Relaxed point defects in HgGeK2S4 (I-42m)

Each is one defect in a periodic cell, named by the atoms that it adds and removes. Nearby atoms may have rearranged, and its site needn't be the most stable one. Unless it was free, the lattice is the bulk crystal's, which may come from another functional.

S in place of one Hg atom (Ge6Hg5K12S25, charge +1, atomic moments summing to 0.6 μB), relaxed in r2SCAN:
48
Lattice="7.7261 -7.7261 0 3.8631 -3.8631 10.0224 -3.8631 -11.5892 3.3408" pbc="T T T"
S 7.765 -7.772 0.13
S 5.071 -5.072 1.34
S 2.615 -2.614 1.472
S 6.568 -8.974 1.77
S 1.216 -6.511 1.957
K 3.796 -15.423 3.264
K 3.849 -7.752 3.287
K 0.147 -11.585 3.375
Hg 3.946 -11.602 3.375
Ge -0.028 -7.742 3.361
K 0.049 -3.931 3.357
S 1.258 -8.962 4.742
S 6.464 -14.28 4.789
S 5.112 -18.159 5.095
S 2.638 -12.821 5.285
S 5.13 -10.338 5.309
S 2.65 -5.115 5.335
Ge 3.846 -19.291 6.637
K 3.926 -15.448 6.621
K 7.651 -11.808 6.649
Hg 0.139 -15.556 6.705
K 0.061 -11.641 6.686
Ge 3.86 -11.58 6.699
Hg 7.992 -8.03 6.716
Hg 0.097 -7.831 6.723
K 3.92 -7.723 6.694
Ge 3.593 -3.605 6.67
S 10.035 -10.057 7.833
S 2.614 -18.058 7.933
S 5.099 -20.546 7.963
S 5.071 -12.865 8.083
S 2.655 -10.352 8.122
S 4.756 -4.762 8.491
S 8.99 -14.202 8.637
S 6.427 -8.881 8.588
S 6.488 -16.677 8.65
S 1.245 -14.235 8.69
K 7.711 -11.526 9.94
K 3.861 -15.508 10.039
Ge 7.728 -15.412 10.043
K 0.154 -11.509 9.993
Hg 3.914 -11.706 10.058
K 3.857 -7.859 10.059
S 8.969 -16.66 11.436
S 6.514 -14.186 11.46
S 5.018 -18.021 11.918
S 2.607 -12.87 11.991
Ge 3.797 -19.245 13.359

S in place of one Ge atom (Ge5Hg6K12S25, charge +2), relaxed in r2SCAN:
48
Lattice="7.7261 -7.7261 0 3.8631 -3.8631 10.0224 -3.8631 -11.5892 3.3408" pbc="T T T"
S 1.043 -6.578 2.068
S 6.423 -8.974 2.195
Hg 3.903 -3.928 3.236
K 3.754 -15.094 3.296
K 0.312 -11.67 3.319
S 7.49 -7.762 3.311
K 7.677 -11.711 3.394
Hg 4.016 -11.474 3.396
K 3.662 -7.754 3.352
Ge -0.193 -7.852 3.476
S 8.795 -8.884 4.52
S 6.46 -6.566 4.478
S 1.268 -16.63 4.645
S -1.249 -14.171 4.701
S 1.133 -9.048 4.815
S 6.385 -14.321 4.892
S 2.565 -5.115 5.149
S 2.62 -12.777 5.274
S 4.907 -18.223 5.426
S 5.143 -10.331 5.374
Ge 3.759 -3.827 6.524
K 3.815 -15.418 6.653
K 7.662 -11.92 6.715
K 0.023 -11.635 6.699
Ge 3.822 -11.568 6.708
K 3.769 -7.75 6.693
Hg 8.12 -8.289 6.829
Hg -0.035 -7.965 6.809
S 4.992 -5.047 7.951
S 5.032 -12.873 8.091
S 2.654 -10.342 8.155
S 1.196 -14.22 8.496
S 8.935 -14.237 8.613
S 6.458 -9.021 8.631
S 6.442 -16.736 8.775
K 3.828 -15.312 10.047
K 8.024 -11.566 9.995
Hg 4.319 -11.396 9.96
Ge 7.678 -7.688 9.977
K 3.865 -7.549 9.991
Ge 7.716 -15.412 10.075
K 0.355 -11.549 10.052
S 6.417 -21.847 11.239
S 9.029 -16.582 11.463
S 6.537 -14.135 11.481
S 5.004 -18.097 11.811
S 2.432 -12.986 12.147
Hg 0.66 -14.837 13.006

S in place of one Ge atom (Ge5Hg6K12S25, charge +1, atomic moments summing to 0.7 μB), loosely relaxed in r2SCAN:
48
Lattice="7.7261 -7.7261 0 3.8631 -3.8631 10.0224 -3.8631 -11.5892 3.3408" pbc="T T T"
S 2.582 -2.587 1.447
S 1.09 -6.531 2.033
S 6.412 -8.91 2.055
S 7.525 -7.763 3.249
K 3.767 -15.178 3.306
K 3.722 -7.763 3.342
Hg 3.87 -3.959 3.29
K 0.192 -11.622 3.357
K 7.66 -11.632 3.374
Hg 3.956 -11.53 3.361
Ge -0.169 -7.808 3.421
S 6.474 -6.566 4.458
S 1.232 -16.64 4.668
S 1.153 -9.005 4.778
S 6.405 -14.274 4.851
S 9.083 -9.24 4.914
S 2.605 -5.18 5.208
S 4.922 -18.136 5.335
S 2.581 -12.794 5.256
S 5.098 -10.343 5.323
Ge 3.82 -3.88 6.556
K 3.813 -15.424 6.66
K 7.688 -11.802 6.674
K -0.071 -11.675 6.72
Ge 3.797 -11.574 6.675
K 3.867 -7.764 6.701
Hg -0.024 -7.909 6.758
S 5.037 -12.837 8.067
S 2.607 -10.349 8.115
S 1.242 -14.261 8.524
S 8.925 -14.214 8.601
S 6.436 -16.723 8.715
S 6.42 -8.981 8.66
Hg 4.252 -11.335 9.935
Ge 7.698 -15.415 10.037
K 3.854 -15.325 10.045
K 0.275 -11.602 10.016
K 7.931 -11.556 9.99
Ge 7.623 -7.69 10.03
K 3.847 -7.497 10.009
Hg 4.324 -19.734 10.178
S 6.485 -21.926 11.319
S 1.224 -16.667 11.307
S 8.997 -16.609 11.419
S 6.513 -14.153 11.456
S 4.978 -18.056 11.922
S 2.474 -12.932 12.089
Hg 0.564 -14.899 13.039

K in place of one S atom (Ge6Hg6K13S23, charge +1), relaxed in r2SCAN:
48
Lattice="7.7261 -7.7261 0 3.8631 -3.8631 10.0224 -3.8631 -11.5892 3.3408" pbc="T T T"
S 1.283 -6.44 1.942
S 6.493 -8.904 2.125
Hg 4.446 -11.161 3.231
Ge 0.069 -15.357 3.346
K 3.833 -14.869 3.342
Ge 0.032 -7.621 3.343
K 0.602 -11.632 3.36
K 3.935 -7.53 3.395
K 0.281 -3.723 3.361
K -2.775 -10.55 3.782
S 1.355 -16.591 4.729
S 1.221 -8.925 4.729
S 6.517 -14.177 4.79
S -1.134 -14.105 4.77
S 2.617 -5.061 5.261
S 2.67 -12.789 5.351
S 5.14 -10.241 5.379
Hg 7.508 -15.744 6.627
Ge 4.108 -18.981 6.74
Hg 0.146 -15.448 6.723
Ge 3.855 -11.558 6.709
K 7.751 -11.578 6.686
Hg 7.592 -7.893 6.69
K 3.764 -7.695 6.692
Ge 3.814 -3.866 6.739
K 3.754 -15.39 6.807
K 0.081 -11.746 6.81
S 5.148 -12.798 8.074
S 2.65 -10.338 8.15
S 4.984 -5.173 8.15
S 5.13 -20.485 8.169
S 2.606 -18.045 8.224
S 10.316 -10.434 8.21
S 8.878 -14.216 8.518
S 6.446 -16.668 8.663
S 6.522 -8.946 8.727
S 1.244 -14.198 8.751
Hg 10.624 -12.71 9.725
Ge 7.696 -15.386 10.022
Hg 3.939 -11.71 10.014
K 7.576 -19.384 10.105
K 3.766 -15.598 10.127
K 7.564 -11.498 10.091
K 3.952 -8.037 10.073
S 8.971 -16.618 11.373
S 6.528 -14.155 11.446
S 5.105 -18.058 11.875
S 2.643 -12.72 11.971

K in place of one S atom (Ge6Hg6K13S23, charge +3), loosely relaxed in r2SCAN:
48
Lattice="7.7261 -7.7261 0 3.8631 -3.8631 10.0224 -3.8631 -11.5892 3.3408" pbc="T T T"
S 1.171 -6.488 1.921
S 6.377 -9.062 2.012
K 3.884 -14.882 3.323
K 0.376 -11.576 3.291
Hg 4.111 -11.22 3.255
K 3.732 -7.503 3.336
Ge 0.075 -15.3 3.375
Ge -0.029 -7.691 3.363
K 0.134 -3.967 3.362
Ge 6.948 -8.34 4.002
K 4.674 -18.265 4.247
S 1.373 -16.549 4.728
S 1.258 -8.965 4.702
S 8.93 -8.991 4.707
S 6.385 -6.42 4.711
S -1.133 -14.076 4.806
S 6.503 -14.271 4.862
S 5.365 -10.118 5.146
S 2.839 -12.525 5.23
S 2.704 -5.001 5.316
Hg -0.109 -8.184 6.627
Hg 0.102 -15.517 6.711
K 7.801 -11.681 6.673
Ge 3.982 -11.377 6.728
K 4.051 -7.581 6.702
K 3.774 -15.213 6.752
K 0.207 -11.777 6.785
S 5.182 -12.687 8.057
S 2.742 -10.197 8.113
S 8.823 -14.209 8.525
S 6.493 -16.702 8.654
S 1.341 -14.129 8.671
S 6.586 -8.832 8.651
Hg 10.525 -12.63 9.372
Hg 3.86 -11.768 10.044
K 3.819 -15.663 10.055
Ge 7.693 -15.405 10.06
Ge 0.056 -15.307 10.052
K 0.234 -11.523 10.107
K 7.471 -11.433 10.086
K 4.001 -7.941 10.085
Hg 4.451 -19.699 10.243
S 9.015 -16.57 11.394
S 6.443 -14.164 11.403
S 6.498 -21.862 11.492
S 1.209 -16.547 11.553
S 5.169 -17.981 11.919
S 2.568 -12.828 12.047

K in place of one S atom (Ge6Hg6K13S23, charge +2, atomic moments summing to 0.6 μB), relaxed in r2SCAN:
48
Lattice="7.7261 -7.7261 0 3.8631 -3.8631 10.0224 -3.8631 -11.5892 3.3408" pbc="T T T"
S 6.489 -8.935 2.032
S 1.249 -6.45 1.989
Ge 0.073 -15.343 3.317
K 3.837 -14.935 3.317
K 0.561 -11.63 3.33
Hg 4.257 -11.339 3.391
Ge 0 -7.657 3.381
K 3.872 -7.63 3.395
K 0.156 -3.812 3.387
K -2.755 -10.601 3.86
S 1.352 -16.592 4.693
S -1.132 -14.092 4.743
S 6.481 -14.235 4.841
S 1.191 -8.96 4.771
S 2.632 -5.049 5.243
S 2.754 -12.709 5.285
S 5.2 -10.207 5.406
Hg 7.49 -15.803 6.676
Hg 0.081 -15.505 6.67
K 7.761 -11.633 6.714
Ge 3.915 -11.499 6.74
Hg 7.753 -7.823 6.692
K 3.756 -7.678 6.712
Ge 3.856 -19.236 6.802
K 3.735 -15.327 6.785
K 0.163 -11.771 6.777
S 5.16 -20.509 8.091
S 5.137 -12.785 8.112
S 5.035 -5.122 8.1
S 2.591 -18.04 8.176
S 10.352 -10.383 8.151
S 2.658 -10.317 8.165
S 8.87 -14.217 8.55
S 6.539 -8.894 8.646
S 6.462 -16.658 8.742
S 1.264 -14.183 8.665
Hg 10.573 -12.625 9.555
Ge -0.003 -15.42 10.023
Hg 3.91 -11.653 10.05
K 7.747 -19.324 10.091
K 3.816 -15.444 10.119
Ge 7.726 -15.372 10.102
K 7.487 -11.458 10.087
K 3.991 -7.979 10.082
S 9.02 -16.589 11.438
S 6.56 -14.129 11.512
S 5.138 -18.03 11.856
S 2.627 -12.754 11.994

K in place of one Hg atom (Ge6Hg5K13S24, charge -1), loosely relaxed in r2SCAN:
48
Lattice="7.7261 -7.7261 0 3.8631 -3.8631 10.0224 -3.8631 -11.5892 3.3408" pbc="T T T"
S 5.104 -5.11 1.333
S 1.21 -6.492 1.921
S 6.4 -9.052 2.218
K 3.87 -19.299 3.345
K 3.859 -15.439 3.343
K 0.006 -11.583 3.343
Ge -0.032 -7.714 3.342
Hg 3.917 -3.916 3.31
Hg 3.978 -11.592 3.357
K 3.878 -7.663 3.365
K 0.081 -3.852 3.364
S -1.249 -14.201 4.735
S 1.233 -8.957 4.708
S 6.486 -14.218 4.767
S 8.973 -8.976 4.806
S 6.493 -6.496 4.838
S 2.596 -5.115 5.167
S 2.609 -12.818 5.256
S 5.079 -10.348 5.324
S 5.198 -17.976 5.567
K 7.723 -11.615 6.641
K 3.851 -7.718 6.645
Ge 3.845 -3.85 6.593
Ge 3.862 -19.309 6.742
K 3.788 -15.468 6.711
K -0.017 -11.679 6.71
Ge 3.825 -11.594 6.69
Hg -0.002 -7.837 6.691
Hg 7.766 -7.781 6.705
S 10.266 -10.275 7.809
S 5.158 -5.164 7.773
S 5.084 -12.842 8.067
S 2.612 -10.364 8.117
S 1.25 -14.188 8.513
S 8.97 -14.178 8.62
S 6.453 -8.966 8.645
S 6.499 -16.65 8.657
K 3.852 -15.453 9.99
Ge 7.732 -15.399 10.04
K 0.008 -11.59 9.983
Hg 3.903 -11.644 10.029
K 7.734 -11.594 10.014
K 3.851 -7.689 10.016
Ge 7.702 -7.703 10.004
S 8.977 -16.675 11.404
S 6.498 -14.199 11.468
S 5.1 -18.05 11.979
S 2.589 -12.836 11.98

Hg in place of one S atom (Ge6Hg7K12S23, charge +2), relaxed in r2SCAN:
48
Lattice="7.7261 -7.7261 0 3.8631 -3.8631 10.0224 -3.8631 -11.5892 3.3408" pbc="T T T"
S 6.482 -8.946 1.902
S 0.993 -6.68 2.103
S -1.592 -9.283 2.576
K 3.743 -14.966 3.322
K 0.445 -11.707 3.325
Hg 4.139 -11.384 3.407
K 3.839 -7.683 3.364
K 0.053 -3.853 3.368
Ge -0.185 -7.866 3.61
S 1.301 -16.638 4.605
Hg 5.143 -17.972 4.688
S -1.19 -14.166 4.657
S 1.187 -9.033 4.909
S 6.427 -14.263 4.985
S 2.606 -5.097 5.117
S 2.708 -12.731 5.284
S 5.194 -10.252 5.396
Ge 3.835 -3.859 6.528
Ge 3.898 -19.22 6.579
Hg 0.062 -15.486 6.562
Hg 7.725 -7.881 6.561
K 3.764 -15.351 6.735
K 0.135 -11.693 6.729
K 7.757 -11.742 6.692
Ge 3.894 -11.529 6.72
K 3.738 -7.707 6.679
Hg 7.674 -15.656 6.871
S 5.165 -20.47 7.907
S 5.052 -5.137 7.918
S 2.665 -18.042 7.979
S 10.329 -10.394 7.982
S 5.108 -12.817 8.112
S 2.656 -10.356 8.178
S 1.242 -14.196 8.532
S 6.476 -8.979 8.565
S 8.984 -14.186 8.684
S 6.474 -16.674 8.819
Hg 11.058 -12.211 9.667
K 7.691 -11.536 10.031
Hg 4.204 -11.392 9.971
K 3.923 -7.832 10.036
K 3.813 -15.39 10.079
Ge 7.755 -15.384 10.139
K 0.077 -11.624 10.082
S 9.031 -16.622 11.49
S 6.543 -14.139 11.537
S 5.062 -18.089 11.764
Ge 3.874 -19.275 13.241

Hg in place of one S atom (Ge6Hg7K12S23, charge +1, atomic moments summing to 0.6 μB), loosely relaxed in r2SCAN:
48
Lattice="7.7261 -7.7261 0 3.8631 -3.8631 10.0224 -3.8631 -11.5892 3.3408" pbc="T T T"
S 6.459 -8.908 1.98
S 1.197 -6.496 1.978
K 3.812 -15.151 3.271
K 0.309 -11.629 3.278
Hg 3.898 -3.922 3.285
Hg 4.083 -11.444 3.389
Ge -0.025 -7.72 3.389
K 3.83 -7.691 3.366
K 0.039 -3.847 3.358
Hg 5.332 -17.887 4.719
S 1.288 -16.649 4.673
S -1.206 -14.166 4.709
S 6.466 -14.254 4.821
S 1.214 -8.977 4.773
S 6.403 -6.484 4.84
S 2.604 -5.081 5.21
S 2.674 -12.777 5.279
S 5.147 -10.296 5.376
Ge 3.838 -3.837 6.615
K 3.788 -15.43 6.73
K 0.059 -11.657 6.71
K 7.743 -11.701 6.703
Ge 3.87 -11.575 6.732
Hg -0.011 -7.85 6.745
Hg 7.704 -7.901 6.677
K 3.766 -7.721 6.698
Ge 3.832 -19.214 6.765
S 5.075 -5.112 8.002
S 5.105 -20.537 8.055
S 5.1 -12.839 8.112
S 2.635 -10.363 8.148
S 10.345 -10.384 8.076
S 1.23 -14.197 8.581
S 6.48 -8.967 8.641
S 6.479 -16.674 8.676
S 8.974 -14.201 8.659
Hg 3.513 -4.414 9.842
K 3.842 -15.453 10.043
K 0.016 -11.616 10.046
K 7.627 -11.56 10.047
K 3.899 -7.9 10.042
Ge 7.731 -15.42 10.071
Hg 3.887 -11.687 10.075
S 8.975 -16.66 11.452
S 6.517 -14.189 11.482
S 5.078 -18.068 11.855
S 2.587 -12.851 12.041
Ge 3.883 -19.265 13.312

Hg in place of one K atom (Ge6Hg7K11S24, charge +1), loosely relaxed in r2SCAN:
48
Lattice="7.7261 -7.7261 0 3.8631 -3.8631 10.0224 -3.8631 -11.5892 3.3408" pbc="T T T"
S 6.461 -8.945 1.911
S 1.051 -6.517 2.035
Hg 3.868 -16.678 3.323
K 0.022 -11.509 3.321
Hg 3.808 -12.315 3.402
K 7.547 -11.554 3.368
K 3.751 -7.919 3.374
Ge -0.275 -7.661 3.491
S 1.666 -16.539 4.492
S -1.115 -14.32 4.625
S 8.975 -8.987 4.676
S 6.46 -6.501 4.67
S 1.067 -8.9 4.76
S 6.373 -14.081 4.9
S 2.668 -5.088 5.21
S 5.168 -18.148 5.276
S 5.057 -10.303 5.25
S 2.473 -12.709 5.384
K 3.863 -15.402 6.555
Ge 3.887 -19.306 6.654
K 7.701 -11.525 6.658
Ge 3.83 -11.439 6.671
K 3.871 -7.712 6.663
Hg 7.796 -15.34 6.765
Hg -0.263 -15.019 6.767
K 0.004 -11.312 6.823
S 5.065 -12.799 8.013
S 10.325 -10.437 8.024
S 2.673 -10.279 8.173
S 1.243 -14.147 8.614
S 6.635 -8.971 8.603
S 6.49 -16.582 8.655
S 9.017 -14.143 8.679
Hg 3.879 -19.205 9.934
K 3.896 -15.345 9.923
Ge 0.011 -15.434 9.969
Hg 4.4 -11.492 9.969
K 3.925 -7.966 10.015
Hg 3.937 -4.584 9.977
K 7.718 -19.215 10.147
Ge 7.664 -15.296 10.075
K 7.924 -11.526 10.058
S 1.346 -16.682 11.311
S 8.953 -16.574 11.417
S 6.423 -14.097 11.435
S 5.142 -17.938 11.803
S 2.21 -12.671 12.173
Ge 4.097 -19.287 13.206

Hg in place of one Ge atom (Ge5Hg7K12S24, charge -2), relaxed in r2SCAN:
48
Lattice="7.7261 -7.7261 0 3.8631 -3.8631 10.0224 -3.8631 -11.5892 3.3408" pbc="T T T"
Ge 3.851 -3.85 0.04
Hg 0.05 -0.053 0.12
S 5.105 -5.104 1.422
S 2.638 -2.637 1.484
S 6.297 -9.152 1.667
S 1.273 -6.425 1.9
K 3.896 -15.524 3.332
Hg 3.904 -11.664 3.299
K -0.061 -11.553 3.339
K 7.77 -11.423 3.337
Ge 0.026 -7.658 3.29
K 4.023 -7.699 3.332
Hg 3.918 -3.927 3.418
S 1.296 -8.916 4.641
S 6.534 -14.157 4.706
S 5.289 -17.886 5.004
S 9.093 -9.106 5.009
S 6.332 -6.342 5.062
S 5.065 -10.357 5.243
S 2.587 -12.842 5.254
S 2.608 -5.103 5.335
Ge 3.817 -11.592 6.639
Hg 0.056 -7.791 6.615
Hg 3.827 -19.272 6.677
K 3.857 -15.605 6.681
K -0.167 -11.629 6.684
K 7.743 -11.507 6.678
Hg 7.744 -7.754 6.657
K 3.937 -7.707 6.69
Ge 3.844 -3.843 6.74
S 5.089 -12.84 7.997
S 2.606 -10.366 8.06
S 5.087 -5.093 8.106
S 10.349 -10.355 8.153
S 8.925 -14.239 8.543
S 6.453 -16.697 8.573
S 1.239 -14.194 8.673
S 6.46 -8.969 8.712
K 7.625 -19.353 10.018
K 3.821 -15.539 10.031
Ge 7.69 -15.456 9.97
Hg 3.938 -11.629 9.981
K 7.801 -11.619 10.014
K 3.83 -7.662 10.026
S 8.921 -16.733 11.34
S 6.455 -14.256 11.398
S 2.665 -12.766 11.892
S 5.102 -18.052 12.051

Hg in place of one Ge atom (Ge5Hg7K12S24, charge -1, atomic moments summing to 0.7 μB), relaxed in r2SCAN:
48
Lattice="7.7261 -7.7261 0 3.8631 -3.8631 10.0224 -3.8631 -11.5892 3.3408" pbc="T T T"
Hg 0.061 -0.061 0.028
S 5.123 -5.123 1.423
S 6.337 -9.108 1.656
S 1.263 -6.433 1.908
K 3.903 -15.51 3.336
Hg 3.904 -11.664 3.308
K -0.032 -11.552 3.339
K 7.757 -11.456 3.341
Ge 0.013 -7.67 3.294
K 3.974 -7.737 3.332
Hg 7.664 -7.663 3.304
Ge -0.01 -15.437 3.422
Hg 3.929 -3.936 3.376
S 6.519 -14.175 4.715
S 1.278 -8.927 4.653
S -1.237 -14.212 4.835
S 5.271 -17.953 4.999
S 6.383 -6.419 5.095
S 2.593 -12.845 5.253
S 5.073 -10.351 5.252
S 2.603 -5.097 5.281
Ge 3.818 -11.591 6.642
Hg 0.056 -7.791 6.625
K 3.891 -15.577 6.676
K -0.116 -11.613 6.684
K 7.703 -11.579 6.682
K 3.865 -7.736 6.69
Ge 3.845 -3.847 6.677
Hg 7.725 -7.727 6.798
S 5.08 -12.843 8.008
S 5.089 -5.095 8.043
S 2.606 -10.369 8.068
S 10.34 -10.353 8.074
S 5.166 -20.596 8.416
S 8.931 -14.227 8.545
S 6.458 -16.696 8.586
S 1.235 -14.197 8.62
S 6.463 -8.965 8.741
K 7.712 -19.315 10.024
K 3.846 -15.466 10.028
Ge 7.696 -15.443 9.975
Hg 3.938 -11.625 9.988
K 7.774 -11.624 10.017
K 3.827 -7.683 10.026
S 8.937 -16.707 11.351
S 6.466 -14.244 11.408
S 2.653 -12.78 11.896
S 5.109 -18.056 12.079

Ge in place of one S atom (Ge7Hg6K12S23, charge -2), loosely relaxed in r2SCAN:
48
Lattice="7.7261 -7.7261 0 3.8631 -3.8631 10.0224 -3.8631 -11.5892 3.3408" pbc="T T T"
S 1.277 -6.389 1.856
S 6.384 -9.089 2.147
Hg 4.484 -10.997 3.111
K 3.854 -14.997 3.339
Hg -2.847 -11.619 3.261
Ge 0.058 -7.572 3.329
K 3.885 -7.514 3.316
Ge -0.056 -15.382 3.366
K 0.582 -11.472 3.385
Ge 7.647 -7.741 3.426
Hg 3.947 -3.948 3.358
K 0.195 -3.844 3.375
S 1.375 -8.793 4.644
S 1.271 -16.579 4.707
S 6.533 -14.102 4.689
S -1.233 -14.135 4.796
S 8.902 -9.004 4.853
S 6.408 -6.549 4.926
Ge 4.578 -17.75 5.098
S 2.596 -5.106 5.199
S 2.555 -12.879 5.358
S 5.064 -10.352 5.432
Hg -0.973 -9.025 5.982
K 7.695 -11.893 6.721
Ge 3.745 -11.656 6.716
K 3.533 -7.795 6.701
Ge 3.766 -3.866 6.677
K -0.027 -11.961 6.822
Hg 7.555 -7.985 6.76
K 3.643 -15.353 6.889
S 5.07 -5.257 7.868
S 10.295 -10.377 8.016
S 5.052 -12.857 8.1
S 2.536 -10.427 8.144
S 9.044 -14.183 8.568
S 6.458 -16.702 8.686
S 1.224 -14.225 8.673
S 6.414 -9.013 8.784
Ge 7.785 -15.384 9.867
Hg 3.937 -11.646 10.047
K 8.176 -11.608 10.048
K 7.663 -19.318 10.092
K 3.873 -15.516 10.113
K 3.818 -7.568 10.066
S 6.577 -14.135 11.342
S 8.972 -16.634 11.357
S 4.993 -18.063 11.926
S 2.674 -12.772 12.007

Ge in place of one S atom (Ge7Hg6K12S23, charge -1, atomic moments summing to 0.5 μB), loosely relaxed in r2SCAN:
48
Lattice="7.7261 -7.7261 0 3.8631 -3.8631 10.0224 -3.8631 -11.5892 3.3408" pbc="T T T"
S 1.275 -6.43 1.857
S 6.378 -9.066 2.129
Hg 4.447 -11.082 3.138
Hg -3.13 -11.372 3.153
K 0.445 -11.558 3.345
Ge 0.046 -7.621 3.295
Hg 3.87 -3.898 3.331
K 0.195 -3.835 3.34
Ge 0.027 -15.417 3.361
K 3.89 -15.055 3.36
K 3.856 -7.565 3.35
Ge 7.596 -7.772 3.463
S 1.323 -16.621 4.742
S 6.562 -14.107 4.7
S 1.273 -8.878 4.67
S -1.182 -14.147 4.761
S 8.912 -9.002 4.844
S 6.394 -6.559 4.948
S 2.573 -5.111 5.19
Ge 4.999 -17.942 5.287
S 2.556 -12.866 5.305
S 5.064 -10.347 5.409
Hg 6.849 -16.279 6.225
Ge 3.775 -3.888 6.639
K 7.691 -11.821 6.73
Ge 3.747 -11.667 6.684
K 3.52 -7.79 6.694
K 3.527 -15.405 6.837
K 0.014 -11.844 6.792
Hg 7.57 -8.005 6.774
S 5.063 -5.212 7.906
S 5.039 -12.905 8.053
S 2.567 -10.426 8.133
S 10.333 -10.407 8.057
S 9.006 -14.182 8.546
S 1.197 -14.216 8.644
S 6.461 -16.718 8.686
S 6.459 -9.037 8.802
Ge 7.794 -15.368 9.891
Hg 3.966 -11.656 10.007
K 3.843 -7.523 10.036
K 7.68 -19.344 10.094
K 3.858 -15.504 10.08
K 8.102 -11.624 10.068
S 8.992 -16.635 11.343
S 6.552 -14.175 11.362
S 5.065 -18.104 11.91
S 2.642 -12.774 11.971

Ge in place of one K atom (Ge7Hg6K11S24, charge +1), loosely relaxed in r2SCAN:
48
Lattice="7.7261 -7.7261 0 3.8631 -3.8631 10.0224 -3.8631 -11.5892 3.3408" pbc="T T T"
S 2.765 -2.794 1.298
S 6.386 -8.965 1.936
S 1.172 -6.495 2.003
K 0.105 -11.596 3.344
Ge 3.631 -16.657 3.367
Hg 3.872 -12.02 3.419
K 7.614 -11.571 3.368
K 3.764 -7.814 3.372
Ge -0.102 -7.716 3.389
S 1.501 -16.808 4.519
S 6.393 -14.186 4.772
S 1.151 -8.901 4.798
S 4.931 -17.996 5.008
S 5.065 -10.285 5.283
S 2.62 -4.928 5.328
S 2.493 -12.678 5.383
K 3.837 -15.315 6.492
Ge 3.796 -19.203 6.554
Hg 7.677 -15.243 6.725
Ge 3.84 -11.454 6.716
K 7.701 -11.458 6.686
K 3.75 -7.69 6.667
Hg -0.221 -14.881 6.827
K -0.017 -11.165 6.751
S 5.145 -20.422 7.84
S 2.607 -18.014 8.011
S 5.089 -12.793 8.036
S 2.657 -10.307 8.21
S 6.641 -8.947 8.485
S 6.554 -16.593 8.673
S 1.267 -14.082 8.69
S 9.022 -14.121 8.658
Hg 3.973 -19.146 9.895
Hg 3.756 -4.795 9.922
K 3.957 -15.386 9.956
K 7.596 -11.6 10.027
K 4.018 -8.139 10.016
Ge 0.052 -15.363 10.056
Ge 7.747 -15.322 10.087
Hg 3.968 -11.786 10.085
K 7.859 -19.193 10.275
S 1.329 -16.707 11.335
S 9.041 -16.549 11.445
S 6.488 -14.179 11.499
S 6.539 -21.978 11.589
S 5.253 -18.063 11.875
S 2.597 -12.884 11.991
Ge 4.082 -19.393 13.218

Ge in place of one Hg atom (Ge7Hg5K12S24, charge +2), loosely relaxed in r2SCAN:
48
Lattice="7.7261 -7.7261 0 3.8631 -3.8631 10.0224 -3.8631 -11.5892 3.3408" pbc="T T T"
S 5.083 -5.087 1.316
S 2.646 -2.648 1.364
S 6.559 -8.882 1.481
S 1.19 -6.519 1.998
Ge 7.706 -7.711 3.126
K 3.823 -15.194 3.346
K 0.244 -11.631 3.347
K 7.687 -11.649 3.33
K 3.813 -7.783 3.323
Hg 3.956 -11.569 3.427
Ge -0.043 -7.735 3.416
S 6.5 -6.502 4.506
S 5.015 -18.154 4.818
S 6.486 -14.232 4.848
S 1.225 -8.965 4.794
S 2.621 -12.813 5.335
S 5.114 -10.319 5.363
S 2.632 -5.072 5.385
Hg 7.802 -7.814 6.509
K 3.963 -15.434 6.645
Hg 0.068 -15.489 6.665
K 7.666 -11.71 6.726
Ge 3.843 -11.575 6.747
K 0.03 -11.508 6.656
K 3.792 -7.757 6.728
Hg 0.096 -7.748 6.771
Ge 3.834 -3.837 6.751
S 5.092 -20.542 7.8
S 5.057 -12.848 8.132
S 2.609 -10.373 8.171
S 10.409 -10.416 8.421
S 4.996 -5 8.392
S 6.503 -8.934 8.47
S 6.499 -16.652 8.684
S 1.212 -14.214 8.741
S 8.99 -14.157 8.693
K 7.462 -11.547 10.028
K 3.905 -7.977 10.031
Ge 3.845 -3.853 9.954
K 3.901 -15.414 10.058
Ge 7.735 -15.396 10.086
Hg 3.806 -11.727 10.105
K 0.078 -11.515 10.059
S 8.979 -16.64 11.474
S 6.513 -14.194 11.52
S 5.075 -18.088 11.806
S 2.562 -12.864 12.062
Ge 3.851 -19.298 13.262

Ge in place of one Hg atom (Ge7Hg5K12S24, charge +1, atomic moments summing to 0.7 μB), relaxed in r2SCAN:
48
Lattice="7.7261 -7.7261 0 3.8631 -3.8631 10.0224 -3.8631 -11.5892 3.3408" pbc="T T T"
S 5.089 -5.097 1.313
S 2.635 -2.641 1.375
S 6.513 -8.94 1.721
S 1.201 -6.507 1.976
Ge 7.712 -7.713 3.204
K 3.834 -15.28 3.349
K 0.151 -11.617 3.348
K 3.843 -7.764 3.327
K -0.015 -3.89 3.334
Hg 3.944 -11.59 3.406
Ge -0.034 -7.721 3.398
S 6.495 -14.219 4.831
S 1.233 -8.958 4.772
S 5.06 -18.122 5.024
S 2.621 -12.815 5.325
S 5.108 -10.326 5.339
S 2.627 -5.08 5.314
Hg 7.792 -7.807 6.57
Hg 0.079 -15.49 6.656
K 3.958 -15.451 6.66
K 7.705 -11.662 6.709
Ge 3.845 -11.569 6.732
K 0.015 -11.522 6.666
K 3.843 -7.719 6.707
Ge 3.839 -3.839 6.701
Hg 0.106 -7.745 6.752
S 5.102 -20.542 7.911
S 2.64 -18.083 7.949
S 5.075 -12.834 8.113
S 2.621 -10.358 8.158
S 10.361 -10.364 8.209
S 5.041 -5.043 8.205
S 6.483 -8.942 8.519
S 6.494 -16.66 8.66
S 1.223 -14.208 8.664
S 8.978 -14.168 8.692
Ge 7.707 -7.707 9.946
K 3.863 -15.461 10.041
K 0.032 -11.558 10.039
K 7.538 -11.564 10.027
Ge 11.549 -11.581 9.966
K 3.882 -7.889 10.031
Ge 7.718 -15.415 10.075
Hg 3.82 -11.721 10.089
S 8.961 -16.669 11.454
S 6.488 -14.212 11.504
S 5.081 -18.075 11.86
S 2.572 -12.851 12.047
